Relaxed structures: amorphous Ge11Te64S25

A learned potential made each cell by melting and quenching, and DFT then relaxed it at 0 K.

A cell of the glass, with its volume free (11 Ge, 25 S and 64 Te atoms), relaxed in r2SCAN+rVV10:
100
Lattice="15.0602 0 0 0 15.0602 0 0 0 15.0602" pbc="T T T"
S 8.569 3.914 0.095
Te 1.178 12.406 0.13
Te 7.535 13.524 0.085
Te 10.94 10.363 0.332
S 9.126 0.378 0.409
Te 5.991 7.726 0.354
Ge 6.351 4.059 0.467
Te 2.213 14.907 0.795
Te 13.669 12.865 1.046
Te 1.462 3.293 1.112
Te 8.632 7.139 1.237
Te 1.502 5.998 1.551
Te 2.324 9.535 1.829
Te 14.051 2.501 2.096
Te 8.905 9.87 2.139
Te 4.586 12.496 2.109
S 5.572 4.177 2.534
Te 11.891 6.598 2.758
Te 12.878 9.255 2.775
Te 6.637 2.061 3.277
Te 4.406 8.206 3.433
Te 9.695 12.56 3.683
Te 5.928 10.762 3.774
Te 13.753 12.235 3.764
S 11.459 0.928 3.915
Te 2.536 5.817 4.173
Te 2.991 13.574 4.185
Te 7.317 13.993 4.24
S 14.367 3.72 4.345
Te 7.614 6.603 4.252
Te 10.806 3.301 4.426
S 2.741 2.113 4.546
Te 1.405 11.34 4.562
Te 0.448 7.632 4.924
S 14.879 0.123 4.978
Te 10.293 6.538 5.007
Ge 0.586 2.194 5.265
Te 8.254 2.87 5.339
Ge 12.752 0.413 5.648
Te 9.22 10.619 5.622
Te 13.24 9.621 5.667
Te 3.74 9.64 5.92
Te 8.339 14.773 6.649
Ge 3.163 2.385 6.713
S 12.218 13.579 6.759
Te 7.596 6.043 7.062
S 4.495 4.08 7.338
Te 1.821 8.036 7.288
S 12.551 1.82 7.402
S 1.058 2.609 7.426
Te 13.465 5.7 7.591
S 4.363 0.755 7.682
Te 8.228 12.218 7.703
Te 7.249 8.674 7.837
Te 12.367 8.242 8.048
Te 1.417 13.415 7.953
Ge 12.156 14.975 8.501
Te 0.072 11.099 8.592
Ge 5.335 2.495 8.701
S 7.547 2.447 8.87
Te 4.864 11.361 9.08
S 10.149 0.159 9.457
S 11.358 11.758 9.569
Te 1.879 4.963 9.908
Te 14.142 4.668 9.99
Te 8.87 8.939 9.977
Te 3.09 9.57 10.22
Ge 13.439 12.324 10.203
S 13.569 14.571 10.194
Te 10.426 4.458 10.295
Te 2.055 14.214 10.484
Ge 10.183 13.331 10.664
Te 4.792 13.54 10.745
S 4.903 2.771 10.896
Ge 7.165 2.982 11.036
Te 4.895 7.515 10.958
S 8.108 12.639 11.103
Te 8.093 5.355 11.471
Te 12.292 8.074 11.513
S 8.269 1.377 12.149
Te 6.925 8.889 12.101
Te 11.502 2.737 12.194
Te 14.554 9.512 12.233
S 13.736 11.778 12.358
Te 0.077 1.997 12.601
Te 2.194 4.684 12.626
S 10.813 13.77 12.768
Ge 8.967 12.554 13.209
Te 2.621 0.898 13.369
S 9.532 10.398 13.374
Te 0.406 6.479 13.511
Te 4.19 11.185 13.464
Te 13.117 4.449 13.796
Te 11.577 6.778 13.828
Ge 8.025 1.891 14.324
S 5.377 5.643 14.287
Te 2.996 8.762 14.306
Te 13.554 0.848 14.48
S 5.803 2.075 14.632
S 6.025 11.136 15.007

A cell of the glass, with its volume free (11 Ge, 25 S and 64 Te atoms), relaxed in r2SCAN+rVV10:
100
Lattice="14.941 0 0 0 14.941 0 0 0 14.941" pbc="T T T"
Te 14.484 12.086 0.25
S 5.319 4.226 0.381
Te 8.038 11.129 0.599
Te 11.889 12.597 0.757
Te 5.425 14.157 0.922
S 7.437 7.194 1.24
S 1.753 1.168 1.506
Te 9.36 3.78 1.625
S 10.847 7.339 1.674
Ge 5.728 5.847 1.803
Te 12.275 0.214 1.898
S 3.812 7.021 1.919
Ge 9.043 6.213 2.476
Ge 3.372 14.85 2.502
S 14.434 6.562 2.631
Te 8.021 0.965 2.668
Te 6.177 12.008 2.905
S 13.892 2.961 3.009
S 2.317 4.262 3.007
S 2.982 10.038 3.025
S 1.942 13.264 3.208
Ge 1.102 2.379 3.26
Ge 12.394 7.291 3.299
S 6.015 4.892 3.797
Ge 3.887 8.162 3.826
S 4.597 1.198 3.869
Te 10.551 10.99 3.907
Te 10.206 2.083 3.995
Ge 14.022 4.92 4.086
Te 8.359 13.438 4.198
Te 12.904 9.594 4.277
Te 13.083 14.214 4.349
Ge 3.007 11.764 4.506
S 8.922 6.897 4.627
S 5.925 8.645 4.558
S 11.966 5.547 4.704
Ge 6.724 6.605 5.047
Ge 2.332 4.996 5.104
S 4.964 12.538 5.093
S 1.165 1.326 5.219
S 2.628 7.194 5.426
Ge 3.322 1.682 5.621
S 9.153 3.459 5.826
Te 10.722 14.657 5.842
S 0.264 4.764 5.977
Te 8.861 10.226 5.984
S 3.692 3.757 6.366
Te 1.56 10.951 6.455
Te 7.338 2.303 6.845
S 6.16 5.764 6.998
S 4.013 0.359 7.257
Te 13.948 7.617 7.419
Te 14.408 13.756 7.539
S 8.571 0.602 7.946
Te 9.925 6.986 7.88
Te 12.34 9.852 8.048
Te 6.788 13.153 8.149
Te 12.727 0.921 8.263
Te 9.203 11.808 8.26
Te 11.297 4.56 8.426
Te 5.41 10.637 8.467
Te 2.993 11.947 8.68
Te 1.176 8.263 8.925
Te 2.382 1.046 8.969
Te 6.884 6.975 9.092
Te 13.868 11.703 9.399
Te 2.492 5.342 9.462
Te 14.476 2.236 10.005
Te 7.753 3.927 10.128
Te 3.951 2.96 10.212
Te 10.387 8.459 10.199
Te 4.257 7.215 10.481
Te 9.023 1.441 10.789
S 11.396 4.844 10.756
Te 6.275 14.595 11.093
Te 13.684 5.732 11.255
Te 14.67 8.729 11.387
Te 4.207 12.67 11.682
Te 5.736 10.282 11.827
Te 8.168 7.682 11.863
Te 8.769 12.698 11.941
Te 11.187 11.122 12.037
Te 12.578 2.078 12.172
Te 1.881 10.319 12.212
Te 12.205 14.196 12.224
Te 1.693 2.912 12.635
Te 14.737 13.262 12.561
Te 8.303 4.98 12.694
Te 2.732 0.327 13.127
Te 4.979 5.613 13.254
Te 5.371 1.206 13.421
Te 9.199 1.877 13.585
Te 2.25 6.183 13.67
Te 13.352 5.947 13.965
Te 14.396 2.485 14.262
Te 13.503 8.738 14.391
Te 10.844 9.584 14.367
Te 8.625 13.95 14.437
Te 2.406 8.816 14.495
Te 5.63 10.03 14.602

A cell of the glass, with its volume free (11 Ge, 25 S and 64 Te atoms), relaxed in r2SCAN+rVV10:
100
Lattice="14.9377 0 0 0 14.9377 0 0 0 14.9377" pbc="T T T"
Te 5.909 4.783 0.034
Te 2.32 2.736 0.156
Te 1.538 6.103 0.272
Te 12.313 1.834 0.409
Te 8.422 0.027 0.544
Te 10.35 9.635 0.629
Te 14.464 0.129 0.822
Ge 4.114 6.544 0.763
Te 3.028 11.059 0.896
Te 13.927 9.772 1.017
Te 7.949 10.97 1.066
Te 10.592 5.033 1.805
Te 12.054 11.631 1.934
Te 6.184 0.59 2.153
S 3.319 3.192 2.177
Te 8.378 6.73 2.195
Te 2.406 13.398 2.234
Te 10.593 0.657 2.252
Te 6.145 9.311 2.382
S 14.226 4.474 2.947
S 4.071 6.822 2.969
Te 7.073 2.926 3.344
Te 1.861 5.471 3.259
Te 14.135 14.904 3.627
Te 9.08 12.492 3.921
Te 0.156 7.687 3.988
S 11.693 6.538 4.074
Te 0.672 12.167 4.145
Ge 12.986 4.777 4.702
Te 3.471 0.755 4.859
Te 8.618 1.173 4.934
Te 7.856 5.957 4.868
Te 1.88 9.597 4.91
Te 9.545 9.909 4.939
Te 12.45 10.335 4.894
Te 0.832 1.715 4.976
Te 5.113 12.079 5.09
Te 6.412 9.58 5.164
S 11.75 2.999 5.406
Te 10.226 6.918 6.006
Te 4.039 3.178 6.124
Te 12.56 12.907 6.095
Te 6.522 14.781 6.32
Te 9.863 13.347 6.462
S 13.821 5.24 6.739
Ge 12.402 3.67 7.447
Te 5.027 6.189 7.407
Te 13.015 8.967 7.392
Te 0.465 10.269 7.481
Te 3.916 11.608 7.729
Te 7.016 2.24 7.836
Te 0.921 14.206 8.095
S 10.478 4.225 8.489
Te 3.619 14.272 8.547
Te 2.722 2.552 8.597
Te 8.549 7.821 8.649
S 13.729 2.42 8.74
Te 1.177 6.951 8.696
S 10.707 0.659 8.921
Te 3.655 8.136 8.888
Te 6.768 9.919 8.946
Te 6.886 5.659 9.33
Ge 8.573 1.022 9.63
S 7.714 13.865 9.714
S 11.527 12.159 9.94
Te 0.325 12.336 10.127
Ge 12.262 1.608 10.22
S 12.899 6.213 10.169
Te 5.429 2.523 10.297
Te 2.078 4.918 10.4
Ge 11.186 4.82 10.516
Te 2.611 10.895 10.605
S 13.373 0.083 11.424
S 9.517 5.943 11.457
S 10.585 8.99 11.509
S 13.901 9.313 11.466
Ge 12.077 10.633 11.498
Te 1.569 1.989 11.584
Te 8.006 2.549 11.603
Ge 11.709 13.554 11.69
S 11.681 3.062 11.794
Ge 12.378 7.684 11.769
Te 6.709 10.264 11.762
Ge 8.144 13.58 11.887
Te 4.55 12.753 12.032
Te 4.359 7.815 12.23
S 8.732 11.46 12.301
Te 1.665 7.14 12.423
S 9.992 14.745 12.479
Te 2.162 14.375 12.641
Te 4.181 3.764 13.076
S 12.349 12.055 13.208
S 6.472 14.206 13.167
Ge 10.081 6.08 13.647
S 12.282 6.641 13.749
Te 0.821 10.908 14.22
S 8.693 7.616 14.382
S 9.727 4.106 14.608
S 4.595 8.483 14.623
Te 3.824 0.251 14.811

A cell of the glass, with its volume free (11 Ge, 25 S and 64 Te atoms), relaxed in r2SCAN+rVV10:
100
Lattice="14.8551 0 0 0 14.8551 0 0 0 14.8551" pbc="T T T"
Te 8.812 11.515 0.449
Te 5.976 8.394 0.509
Te 3.95 11.282 0.737
Te 11.497 5.752 0.872
Te 12.069 12.732 0.874
Te 5.504 1.479 1.09
Te 9.506 3.753 1.154
Te 13.914 8.207 1.285
Te 14.529 13.998 1.396
S 0.987 5.02 1.564
Te 7.469 6.157 1.553
Te 13.194 1.512 1.921
S 3.599 13.192 2.15
Te 9.727 7.823 2.155
Te 5.871 14.019 2.606
Te 3.29 9.328 2.651
Te 3.074 2.218 2.778
Te 3.967 4.854 2.785
Ge 14.57 6.264 2.968
Te 9.34 14.171 3.162
Te 12.402 4.883 3.463
Te 0.982 10.621 3.47
S 7.641 8.619 3.555
Te 6.309 4.033 4.014
Te 12.699 11.591 4.328
Te 11.993 8.766 4.419
Te 9.219 11.741 4.465
Te 0.749 3.087 4.667
Te 6.416 11.517 4.794
Te 10.029 1.294 4.949
Te 1.207 7.272 4.905
Te 12.753 0.753 5.047
S 9.161 5.775 5.328
Te 1.61 14.688 5.316
Te 4.929 2.059 5.433
Ge 7.741 7.469 5.468
S 5.559 7.012 5.845
Te 1.859 11.921 5.794
Te 1.888 4.924 6.331
Te 6.403 13.775 6.405
Te 13.164 7.479 6.579
S 11.528 3.787 6.852
Te 13.635 11.56 6.922
Te 7.099 2.253 7.311
Ge 10.213 5.458 7.338
S 8.055 8.765 7.295
Ge 5.862 8.455 7.512
S 4.68 10.348 7.686
Te 10.923 11.03 7.747
Te 12.618 14.63 7.68
S 11.217 7.345 8.02
Te 1.269 0.24 8.125
Te 5.083 3.836 8.332
S 7.652 12.792 8.251
S 1.492 8.73 8.543
Te 10.962 1.79 8.753
Te 3.971 0.615 8.909
Te 0.482 3.252 8.992
S 8.717 5.055 9.018
Ge 3.582 9.178 9.243
S 5.035 7.486 9.36
S 4.104 13.076 9.556
S 14.172 5.376 9.671
Te 12.042 9.937 10
Ge 6.298 13.054 10.031
Te 10.701 14.076 10.173
Te 14.227 11.801 10.341
Te 8.887 6.999 10.409
Ge 0.919 9.705 10.487
S 6.85 0.244 10.745
Te 14.36 1.418 10.882
S 2.647 5.98 10.949
Te 5.941 4.04 10.967
Te 11.582 3.993 11.042
Te 9.258 10.82 11.07
S 3.025 10.047 11.231
Ge 0.473 6.26 11.346
S 6.692 11.481 11.563
Te 3.776 2.419 11.835
S 14.573 8.332 11.762
S 9.696 2.706 11.97
Te 11.047 6.48 12.206
S 11.812 14.429 12.281
Te 2.02 13.082 12.381
Te 5.955 7.316 12.854
Te 5.684 0.446 12.974
Ge 3.574 6.148 13.018
Te 1.165 0.771 13.061
S 14.674 5.234 13.21
Ge 10.815 1.31 13.339
Te 9.377 9.419 13.414
Te 8.25 13.548 13.444
Te 13.007 10.868 13.87
Te 7.819 4.898 13.982
S 2.461 7.687 14.2
Te 12.891 2.599 14.251
Te 3.672 3.872 14.295
Te 0.888 11.31 14.297
S 9.202 0.57 14.723
Ge 0.649 6.564 14.812

A cell of the glass, with its volume free (11 Ge, 25 S and 64 Te atoms), relaxed in r2SCAN+rVV10:
100
Lattice="14.8906 0 0 0 14.8906 0 0 0 14.8906" pbc="T T T"
S 5.621 0.742 0.246
S 5.521 4.732 0.178
Te 0.91 8.503 0.305
Te 3.179 3.967 0.653
Te 7.741 7.864 0.707
Te 11.184 5.404 0.768
Te 0.067 3.159 0.898
Te 11.855 1.37 0.989
Te 1.999 10.985 1.023
Te 13.42 11.898 1.022
Te 13.313 8.653 1.504
Te 9.349 0.416 1.699
Te 7.294 11.838 1.878
Te 6.06 9.338 2.341
Te 4.002 6.845 2.484
Te 8.03 2.785 2.617
Te 9.915 11.154 2.552
Te 5.908 0.968 2.684
Te 8.775 6.241 2.69
Te 3.743 13.297 2.795
S 14.459 4.64 3.001
Te 1.294 14.494 3.434
Te 13.046 0.864 3.514
Te 5.176 4.506 3.534
S 2.18 1.82 3.825
Te 10.687 8.048 4.018
Te 14.859 9.619 4.142
Ge 13.432 3.268 4.364
S 3.47 7.996 4.541
S 11.282 3.944 4.748
Te 4.627 11.532 4.806
Te 9.936 0.114 5.049
Te 11.344 12.243 5.142
Te 1.282 7.387 5.286
Te 7.305 13.682 5.275
S 6.031 5.462 5.6
Ge 11.368 6.041 5.552
S 5.702 2.021 5.856
Ge 1.709 2.417 5.944
Te 12.677 9.704 5.886
S 14.41 2.72 6.332
S 2.717 4.402 6.31
S 13.38 6.415 6.461
Te 8.662 10.404 6.46
Te 4.289 14.812 6.569
Ge 4.871 3.877 6.685
S 8.683 3 6.938
Te 6.452 8.847 7.025
Te 3.132 12.029 7.116
Te 0.155 12.837 7.108
S 9.856 6.374 7.174
S 2.446 1.121 7.601
Te 10.834 0.46 7.665
Te 7.785 12.811 7.823
Te 12.231 12.968 7.919
Ge 9.943 4.395 8.162
S 12.043 3.673 8.467
Ge 13.248 5.558 8.546
S 0.18 8.653 8.743
Ge 7.383 2.933 8.782
Te 10.353 10.003 8.801
S 5.373 3.939 8.875
S 0.485 4.937 8.86
S 3.519 7.051 9.084
Ge 1.34 6.895 9.518
Te 7.365 0.473 9.657
Te 0.97 12.31 9.668
Te 13.905 1.02 9.788
Te 6.452 9.554 9.755
S 8.76 4.248 10.035
Te 8.808 8.179 10.118
S 12.331 6.765 10.192
Te 4.625 0.421 10.498
Ge 13.965 8.26 10.678
Te 4.504 12.706 11.09
Te 1.223 14.829 11.106
Te 9.568 12.578 11.155
Ge 4.164 6.951 11.254
S 0.781 7.13 11.689
Te 13.302 2.984 11.829
S 6.322 6.576 11.757
S 3.378 4.99 12.037
S 6.53 2.97 12.112
Te 12.983 10.131 12.106
Te 12.07 13.503 12.364
Te 10.553 1.146 12.718
Te 3.415 8.999 12.683
Te 0.942 2.526 12.856
Ge 5.44 4.789 12.854
Te 6.141 9.661 13.095
Te 8.42 14.173 13.156
Te 9.771 5.319 13.293
Te 5.753 12.294 13.743
Te 1.683 12.755 13.704
Te 8.3 2.906 13.777
Te 11.918 8.176 13.811
Te 13.742 5.183 14.246
Te 14.358 14.248 14.593
Te 3.267 1.193 14.788
Te 10.854 12.336 14.875

A cell of the glass, with its volume free (11 Ge, 25 S and 64 Te atoms), relaxed in r2SCAN+rVV10:
100
Lattice="14.9629 0 0 0 14.9629 0 0 0 14.9629" pbc="T T T"
Te 13.341 0.65 0.126
Ge 8.45 0.12 0.235
Te 4.482 6.525 0.277
Te 1.96 9.772 0.431
Te 10.734 3.148 0.502
S 7.093 11.628 0.584
Te 12.565 8.241 0.873
Te 9.565 5.609 1.047
Te 1.541 6.742 1.042
Te 1.578 3.842 1.122
Te 4.634 3.934 1.219
S 7.878 8.245 1.255
Ge 10.652 13.38 1.261
S 10.666 11.183 1.616
Te 13.678 4.572 1.827
S 12.615 14.221 1.957
Te 14.421 9.878 2.099
S 8.982 14.475 2.328
Te 3.956 0.9 2.502
Te 5.39 7.951 2.547
Te 3.185 11.04 2.572
Te 1.184 12.929 2.781
Te 1.505 1.806 3.778
Te 8.124 2.426 3.758
Te 10.161 5.541 3.828
Te 5.419 14.121 4.001
Te 13.475 3.053 4.107
Te 3.063 7.229 4.085
Te 8.048 11.4 4.098
Te 10.422 8.136 4.498
Te 12.8 10.707 4.603
Te 6.887 4.722 4.809
Te 14.79 12.67 5.163
Te 4.404 3.631 5.296
Te 7.783 8.935 5.261
S 10.687 13.977 5.29
Te 7.05 0.749 5.639
Te 14.948 6.895 5.72
Te 2.115 0.038 5.945
Ge 9.25 12.493 6.132
Te 13.14 4.829 6.306
Te 4.61 6.796 6.343
Te 2.5 10.598 6.284
Te 13.663 9.069 6.739
Te 5.042 9.591 6.804
S 8.725 6.224 7.139
S 11.43 2.026 7.187
S 10.466 11.052 7.417
Te 11.746 14.659 7.396
Te 0.569 1.2 7.841
Te 4.717 2.516 7.876
Te 7.581 13.277 7.99
Te 9.202 2.792 8.118
S 1.9 11.629 8.395
Te 10.33 7.544 8.478
Te 2.263 3.317 8.755
Te 7.045 5.373 8.836
Te 2.307 7.405 8.955
Ge 9.263 11.695 9.193
Te 11.974 5.484 9.401
S 8.189 9.838 9.897
Ge 0.522 10.678 9.925
S 13.667 12.001 9.852
Te 8.913 0.894 10.035
S 3.6 13.759 9.986
Te 14.783 8.135 10.091
Te 13.954 3.095 10.232
S 4.807 10.573 10.194
Te 13.007 0.531 10.602
S 10.492 12.571 10.83
Te 8.539 6.891 10.859
S 11.892 8.941 10.907
Te 4.792 0.561 11.097
Te 3.975 7.617 11.118
Ge 12.138 11.047 11.218
Ge 6.7 10.604 11.365
Ge 3.57 12.008 11.391
Te 5.779 3.87 11.463
Te 10.137 4.781 11.623
S 1.573 11.121 11.877
S 7.286 12.674 11.948
Te 10.809 1.467 11.984
Te 2.521 1.811 12.009
Te 3.343 5.091 12.128
Te 14.657 3.361 12.938
S 6.35 9.159 13.024
Te 0.759 7.329 13.112
Te 7.412 5.386 13.173
S 9.67 9.702 13.341
S 12.761 11.544 13.374
Te 13.464 5.803 13.481
S 4.061 12.219 13.572
Ge 6.192 12.781 13.881
Te 0.208 13.901 13.92
S 9.971 13.806 14.151
Te 2.398 0.488 14.445
S 8.571 2.263 14.628
Ge 7.845 9.714 14.636
Ge 11.396 10.274 14.647
S 6.291 14.885 14.601
